Relaxed structures: BaCrO4

In BaCrO4, a fraction x of the Ba atoms was replaced by Pb. Every composition used one cell of 12 atoms with 2 of these sites, and the atoms and the lattice relaxed.

BaCrO4 (I41/a), relaxed in PBEsol (Quantum ESPRESSO):
{"group": "I4_1/a", "origin": 2, "cell": {"a": 5.302, "c": 13.166}, "sites": [["Ba", "4a", 0, 0.25, 0.125], ["Cr", "4b", 0, 0.25, 0.625], ["O", "16f", 0.0787, 0.4939, 0.6956]]}

BaCrO4 (I41/a), relaxed in OFR2 (VASP):
{"group": "I4_1/a", "origin": 2, "cell": {"a": 5.291, "c": 13.155}, "sites": [["Ba", "4b", 0, 0.25, 0.625], ["Cr", "4a", 0, 0.25, 0.125], ["O", "16f", 0.0787, 0.4967, 0.1962]]}

BaPbCr2O8 (I-4), relaxed in PBEsol (Quantum ESPRESSO):
{"group": "I-4", "cell": {"a": 5.248, "c": 12.736}, "sites": [["Ba", "2a", 0, 0, 0], ["Cr", "2b", 0, 0, 0.5], ["Cr", "2c", 0, 0.5, 0.25], ["O", "8g", 0.0876, 0.243, 0.5738], ["O", "8g", 0.1113, 0.7374, 0.1785], ["Pb", "2d", 0, 0.5, 0.75]]}

BaPbCr2O8 (I-4), relaxed in r2SCAN (VASP):
{"group": "I-4", "cell": {"a": 5.286, "c": 12.8}, "sites": [["Ba", "2a", 0, 0, 0], ["Cr", "2b", 0, 0, 0.5], ["Cr", "2c", 0, 0.5, 0.25], ["O", "8g", 0.0871, 0.243, 0.5738], ["O", "8g", 0.11, 0.7378, 0.1785], ["Pb", "2d", 0, 0.5, 0.75]]}

BaPbCr2O8 (I-4), relaxed in OFR2 (VASP):
{"group": "I-4", "cell": {"a": 5.243, "c": 12.73}, "sites": [["Ba", "2a", 0, 0, 0], ["Cr", "2b", 0, 0, 0.5], ["Cr", "2c", 0, 0.5, 0.25], ["O", "8g", 0.0889, 0.2451, 0.5744], ["O", "8g", 0.1114, 0.74, 0.1779], ["Pb", "2d", 0, 0.5, 0.75]]}

PbCrO4 (I41/a), relaxed in PBEsol (Quantum ESPRESSO):
{"group": "I4_1/a", "origin": 2, "cell": {"a": 5.177, "c": 12.306}, "sites": [["Cr", "4b", 0, 0.25, 0.625], ["O", "16f", 0.1145, 0.4894, 0.6998], ["Pb", "4a", 0, 0.25, 0.125]]}

PbCrO4 (I41/a), relaxed in r2SCAN (VASP):
{"group": "I4_1/a", "origin": 2, "cell": {"a": 5.214, "c": 12.375}, "sites": [["Cr", "4b", 0, 0.25, 0.625], ["O", "16f", 0.1137, 0.4896, 0.6997], ["Pb", "4a", 0, 0.25, 0.125]]}

PbCrO4 (I41/a), relaxed in OFR2 (VASP):
{"group": "I4_1/a", "origin": 2, "cell": {"a": 5.178, "c": 12.324}, "sites": [["Cr", "4b", 0, 0.25, 0.625], ["O", "16f", 0.1153, 0.4914, 0.7003], ["Pb", "4a", 0, 0.25, 0.125]]}
